Relaxed structures: Pnma YFeO3(100) on Fm-3m CeO2(110)

1 cell of YFeO3(100) on 2 of CeO2(110), with [001] along [001]; the film is strained by +3.2% and +1.3% in the plane and −1.9% along its normal. The learned potential PET-MAD placed the film on the substrate, for up to three pairs of terminations. DFT then relaxed up to 6 Å on each side of the interface, with the rest of the substrate held and the rest of the film rigid, and the same atoms of each slab alone.

The interface (20 Ce, 16 Fe, 88 O and 16 Y atoms), relaxed in r2SCAN+rVV10:
140
Lattice="0 5.4222 0 -7.6681 0 0 0 0 53.76" pbc="T T F"
O -3.834 1.415 6.798
O 0 1.415 6.798
O -3.843 3.987 6.802
O -0.008 3.987 6.802
Ce -5.75 2.706 6.926
Ce -1.916 2.706 6.926
Ce -3.833 5.419 8.561
Ce 0.001 5.419 8.561
O -5.748 1.36 8.672
O -1.915 1.36 8.672
O -5.751 4.057 8.673
O -1.917 4.057 8.673
O -3.833 1.354 10.589
O 0.001 1.354 10.589
Ce -5.751 2.711 10.633
Ce -1.917 2.711 10.633
O -3.835 4.06 10.588
O -0.001 4.06 10.588
Ce -3.834 0 12.497
Ce 0 0 12.497
O -5.751 1.355 12.497
O -1.917 1.355 12.497
O -5.751 4.067 12.497
O -1.917 4.067 12.497
O -3.834 1.355 14.414
O 0 1.355 14.414
Ce -5.751 2.711 14.414
Ce -1.917 2.711 14.414
O -3.834 4.067 14.414
O 0 4.067 14.414
Ce -3.834 0 16.331
Ce 0 0 16.331
O -5.751 1.355 16.331
O -1.917 1.355 16.331
O -5.751 4.067 16.331
O -1.917 4.067 16.331
O -3.834 1.355 18.248
O 0 1.355 18.248
Ce -5.751 2.711 18.248
Ce -1.917 2.711 18.248
O -3.834 4.067 18.248
O 0 4.067 18.248
Ce -3.832 0.002 20.139
Ce -0.002 0.002 20.139
O -1.917 1.375 20.145
O -5.751 4.075 20.13
O -5.751 1.354 20.201
O -1.917 4.084 20.165
O -7.648 4.048 22.016
O -3.854 4.048 22.016
O -3.755 1.354 22.124
O -0.08 1.354 22.123
Ce -5.751 2.705 22.143
Ce -1.917 2.766 22.124
O -5.751 4.1 23.89
O -1.917 4.129 23.859
Ce -7.618 5.397 23.868
Ce -3.885 5.397 23.869
O -5.751 1.293 23.98
O -1.917 1.287 24.487
O -7.465 0.147 26.177
O -4.039 0.15 26.18
Y -1.915 1.052 26.646
O -5.749 3.322 26.885
Y -5.755 1.172 27.221
Fe -7.558 3.93 27.185
Fe -3.943 3.932 27.184
O -1.917 4.277 27.228
O -3.431 2.208 28.038
O -0.396 2.207 28.035
O -7.271 4.884 28.8
O -4.226 4.881 28.804
Y -1.919 3.78 29.435
O -5.747 1.737 29.507
Fe -7.658 1.17 29.745
Fe -3.839 1.17 29.733
O -1.914 0.572 29.954
Y -5.753 3.926 30.154
O -0.438 2.776 30.848
O -3.404 2.769 30.854
O -7.223 0.085 31.426
O -4.243 0.064 31.435
Y -1.931 1.233 32.178
O -5.772 3.275 32.306
Fe -7.667 3.859 32.518
Fe -3.834 3.859 32.518
O -1.895 4.44 32.727
Y -5.737 1.063 32.854
O -3.425 2.23 33.597
O -0.442 2.209 33.606
O -7.26 4.942 34.178
O -4.278 4.92 34.168
Y -1.902 3.77 34.922
O -5.73 1.728 35.049
Fe -3.833 1.147 35.259
Fe 0 1.146 35.259
O -1.936 0.562 35.469
Y -5.765 3.945 35.597
O -0.409 2.773 36.34
O -3.388 2.796 36.352
O -7.223 0.085 36.91
O -4.243 0.064 36.919
Y -1.931 1.233 37.663
O -5.772 3.275 37.791
Fe -7.667 3.859 38.002
Fe -3.834 3.859 38.003
O -1.895 4.44 38.211
Y -5.737 1.063 38.339
O -3.425 2.23 39.082
O -0.442 2.209 39.09
O -7.26 4.942 39.663
O -4.278 4.92 39.653
Y -1.902 3.77 40.406
O -5.73 1.728 40.534
Fe -3.833 1.147 40.744
Fe 0 1.146 40.743
O -1.936 0.562 40.953
Y -5.765 3.945 41.081
O -3.388 2.796 41.837
O -0.409 2.773 41.824
O -7.237 0.044 42.354
O -4.278 0.046 42.356
Y -1.92 1.23 43.111
O -5.753 3.321 43.4
Fe -3.796 3.885 43.477
Fe -0.034 3.884 43.485
O -1.913 4.451 43.694
Y -5.75 1.014 43.814
O -3.442 2.205 44.425
O -0.403 2.212 44.428
O -7.275 5.009 45.136
O -4.227 5.008 45.132
Y -1.913 3.855 46
Fe -3.694 1.302 46.084
Fe -0.135 1.303 46.084
O -5.75 1.506 46.051
Y -5.747 3.672 46.308
O -1.915 0.6 46.416
O -3.687 2.944 47.014
O -0.141 2.945 47.018

The strained slab of Pnma YFeO3(100) alone (16 Fe, 48 O and 16 Y atoms), relaxed in r2SCAN+rVV10:
80
Lattice="0 5.4222 0 -7.6681 0 0 0 0 34.56" pbc="T T F"
O -7.524 0.295 6.876
O -3.98 0.298 6.878
O -5.75 3.355 7.439
Y -1.915 1 7.6
Fe -7.531 4.046 7.765
Fe -3.972 4.049 7.763
O -1.919 4.256 7.842
Y -5.754 1.199 7.902
O -3.423 2.304 8.765
O -0.408 2.304 8.763
O -7.248 4.941 9.438
O -4.255 4.939 9.44
Y -1.919 3.747 10.069
O -5.749 1.789 10.187
Fe -7.64 1.207 10.418
Fe -3.86 1.206 10.408
O -1.916 0.591 10.516
Y -5.753 3.97 10.798
O -3.389 2.785 11.535
O -0.456 2.79 11.531
O -7.223 0.114 12.075
O -4.242 0.092 12.084
Y -1.931 1.262 12.827
O -5.772 3.303 12.955
Fe -7.667 3.887 13.167
Fe -3.834 3.888 13.167
O -1.895 4.469 13.376
Y -5.736 1.091 13.503
O -3.425 2.259 14.246
O -0.441 2.238 14.255
O -4.278 4.949 14.817
O -7.259 4.971 14.827
Y -1.902 3.799 15.571
O -5.729 1.756 15.698
Fe -3.833 1.175 15.908
Fe 0.001 1.175 15.908
O -1.936 0.591 16.118
Y -5.765 3.973 16.246
O -3.387 2.825 17.001
O -0.409 2.802 16.989
O -7.223 0.114 17.559
O -4.242 0.092 17.569
Y -1.931 1.262 18.312
O -5.772 3.303 18.44
Fe -7.667 3.887 18.651
Fe -3.834 3.888 18.652
O -1.895 4.469 18.86
Y -5.736 1.091 18.988
O -0.441 2.238 19.739
O -3.425 2.259 19.731
O -4.278 4.949 20.302
O -7.259 4.971 20.312
Y -1.902 3.799 21.055
O -5.729 1.756 21.183
Fe -3.833 1.175 21.393
Fe 0.001 1.175 21.392
O -1.936 0.591 21.602
Y -5.765 3.973 21.73
O -3.387 2.825 22.486
O -0.409 2.802 22.473
O -7.237 0.072 23.003
O -4.277 0.075 23.005
Y -1.92 1.259 23.759
O -5.753 3.35 24.049
Fe -3.796 3.914 24.126
Fe -0.034 3.913 24.134
O -1.913 4.479 24.343
Y -5.75 1.042 24.463
O -3.441 2.233 25.074
O -0.403 2.24 25.077
O -7.274 5.038 25.785
O -4.227 5.037 25.781
Y -1.913 3.884 26.649
Fe -3.694 1.331 26.732
Fe -0.135 1.332 26.733
O -5.75 1.534 26.7
Y -5.747 3.701 26.957
O -1.915 0.629 27.065
O -3.687 2.973 27.663
O -0.141 2.974 27.667
